Relaxed structures from a DFT study of anatase TiO2 with 3 Si for Ti in 8 formula units; one quasi-random cell, stress-free

They can include metastable forms, forms that only their symmetry keeps from distorting, and reference structures, such as a clean host or a free molecule. Many lattices were held, and may come from another functional. Learned potentials proposed many of the starting structures, and made any amorphous part.

A crystal, started in the anatase structure (Ti5Si3O16), relaxed in PBEsol with the lattice free:
{"group": "P2", "cell": {"a": 5.191, "b": 5.198, "c": 9.14, "beta": 90.24}, "sites": [["O", "2e", 0.01, 0.9923, 0.7888], ["O", "2e", 0.0109, 0.5145, 0.7207], ["O", "2e", 0.2523, 0.2569, 0.4542], ["O", "2e", 0.2532, 0.7515, 0.5616], ["O", "2e", 0.2597, 0.7488, 0.9567], ["O", "2e", 0.2597, 0.2684, 0.032], ["O", "2e", 0.4936, 0.9927, 0.7207], ["O", "2e", 0.4947, 0.5155, 0.8015], ["Si", "1c", 0.5, 0.5128, 0], ["Si", "2e", 0.2548, 0.7513, 0.7594], ["Ti", "1a", 0, 0.0066, 0], ["Ti", "1b", 0, 0.5086, 0.5], ["Ti", "1d", 0.5, 0.9996, 0.5], ["Ti", "2e", 0.2495, 0.2556, 0.2434]]}

A crystal, started in the anatase structure (Ti5Si3O16), relaxed in r2SCAN+rVV10 with the lattice free:
{"group": "P2", "cell": {"a": 5.184, "b": 5.192, "c": 9.101, "beta": 90.31}, "sites": [["O", "2e", 0.0106, 0.9918, 0.7881], ["O", "2e", 0.0114, 0.5152, 0.7219], ["O", "2e", 0.2521, 0.2564, 0.4545], ["O", "2e", 0.2534, 0.7511, 0.5615], ["O", "2e", 0.2603, 0.269, 0.0309], ["O", "2e", 0.2604, 0.748, 0.9574], ["O", "2e", 0.4928, 0.9926, 0.7219], ["O", "2e", 0.4939, 0.5166, 0.801], ["Si", "1c", 0.5, 0.5124, 0], ["Si", "2e", 0.2546, 0.7518, 0.7596], ["Ti", "1a", 0, 0.0045, 0], ["Ti", "1b", 0, 0.5086, 0.5], ["Ti", "1d", 0.5, 0.9987, 0.5], ["Ti", "2e", 0.2504, 0.2568, 0.2428]]}

A crystal, started in the anatase structure (Ti5Si3O16), relaxed in LDA with the lattice free:
{"group": "P2", "cell": {"a": 5.153, "b": 5.16, "c": 9.07, "beta": 90.21}, "sites": [["O", "2e", 0.01, 0.9924, 0.7883], ["O", "2e", 0.0108, 0.5144, 0.721], ["O", "2e", 0.2523, 0.257, 0.4544], ["O", "2e", 0.2531, 0.7516, 0.5612], ["O", "2e", 0.2596, 0.7488, 0.9571], ["O", "2e", 0.2597, 0.2683, 0.0316], ["O", "2e", 0.4936, 0.9927, 0.7209], ["O", "2e", 0.4946, 0.5153, 0.8009], ["Si", "1c", 0.5, 0.5126, 0], ["Si", "2e", 0.2547, 0.7513, 0.7594], ["Ti", "1a", 0, 0.007, 0], ["Ti", "1b", 0, 0.5088, 0.5], ["Ti", "1d", 0.5, 0.9997, 0.5], ["Ti", "2e", 0.2495, 0.2554, 0.2435]]}
